Relaxed crystal structures

La4Ti2SnO12 (R-3), relaxed in r2SCAN:
{"group": "R-3", "cell": {"a": 5.626, "c": 26.427}, "sites": [["La", "6c", 0, 0, 0.1354], ["La", "6c", 0, 0, 0.2858], ["Sn", "3a", 0, 0, 0], ["Ti", "6c", 0, 0, 0.4253], ["O", "18f", 0.0083, 0.4343, 0.2908], ["O", "18f", 0.0034, 0.5745, 0.8773]]}

Ti2SnO6 (P42/mnm), no spin, relaxed in r2SCAN:
{"group": "P4_2/mnm", "cell": {"a": 4.654, "c": 9.115}, "sites": [["Sn", "2a", 0, 0, 0], ["Ti", "4e", 0, 0, 0.3342], ["O", "4f", 0.3123, 0.3123, 0], ["O", "8j", 0.2999, 0.2999, 0.3266]]}
